Relaxed structures: Ag2TeI6

In Ag2TeI6, a fraction x of the Ag atoms was replaced by Na. Every composition used one cell of 9 atoms with 2 of these sites, and the atoms and the lattice relaxed.

Ag2TeI6 (R-3), relaxed in r2SCAN+rVV10 (VASP):
{"group": "R-3", "cell": {"a": 7.394, "c": 20.302}, "sites": [["Ag", "6c", 0, 0, 0.3267], ["I", "18f", 0.0028, 0.3449, 0.7522], ["Te", "3a", 0, 0, 0]]}

Ag2TeI6 (R-3), relaxed in PBEsol+D3 (SIESTA):
{"group": "R-3", "cell": {"a": 7.233, "c": 19.57}, "sites": [["Ag", "6c", 0, 0, 0.3297], ["I", "18f", 0.003, 0.3297, 0.5771], ["Te", "3a", 0, 0, 0]]}

NaAgTeI6 (R3), relaxed in rVV10 (our DFT code):
{"group": "R3", "cell": {"a": 7.597, "c": 20.033}, "sites": [["Ag", "3a", 0, 0, 0.6774], ["I", "9b", 0.0017, 0.6447, 0.2442], ["I", "9b", 0.0058, 0.3251, 0.0884], ["Na", "3a", 0, 0, 0.3262], ["Te", "3a", 0, 0, 0.9986]]}

NaAgTeI6 (R3), relaxed in r2SCAN+D3(BJ) (our DFT code):
{"group": "R3", "cell": {"a": 7.524, "c": 20.409}, "sites": [["Ag", "3a", 0, 0, 0.6741], ["I", "9b", 0.0004, 0.3193, 0.0853], ["I", "9b", 0.0247, 0.6879, 0.5809], ["Na", "3a", 0, 0, 0.3282], ["Te", "3a", 0, 0, 0.9991]]}

NaAgTeI6 (R3), relaxed in r2SCAN+rVV10 (VASP):
{"group": "R3", "cell": {"a": 7.513, "c": 20.392}, "sites": [["Ag", "3a", 0, 0, 0.6747], ["I", "9b", 0.0011, 0.3203, 0.0854], ["I", "9b", 0.0245, 0.6884, 0.5807], ["Na", "3a", 0, 0, 0.3276], ["Te", "3a", 0, 0, 0.9992]]}

NaAgTeI6 (R3), relaxed in PBEsol+D3 (SIESTA):
{"group": "R3", "cell": {"a": 7.356, "c": 19.711}, "sites": [["Ag", "3a", 0, 0, 0.3269], ["I", "9b", 0.0075, 0.3407, 0.577], ["I", "9b", 0.0228, 0.6853, 0.0898], ["Na", "3a", 0, 0, 0.6721], ["Te", "3a", 0, 0, 0.0004]]}

Na2TeI6 (R-3), relaxed in rVV10 (our DFT code):
{"group": "R-3", "cell": {"a": 7.718, "c": 20.049}, "sites": [["I", "18f", 0.0068, 0.3601, 0.7557], ["Na", "6c", 0, 0, 0.3241], ["Te", "3a", 0, 0, 0]]}

Na2TeI6 (R-3), relaxed in r2SCAN+D3(BJ) (our DFT code):
{"group": "R-3", "cell": {"a": 7.674, "c": 20.398}, "sites": [["I", "18f", 0.0131, 0.6508, 0.7525], ["Na", "6c", 0, 0, 0.3264], ["Te", "3a", 0, 0, 0]]}

Na2TeI6 (R-3), relaxed in PBEsol+D3 (SIESTA):
{"group": "R-3", "cell": {"a": 7.554, "c": 19.575}, "sites": [["I", "18f", 0.0035, 0.64, 0.7569], ["Na", "6c", 0, 0, 0.3204], ["Te", "3a", 0, 0, 0]]}
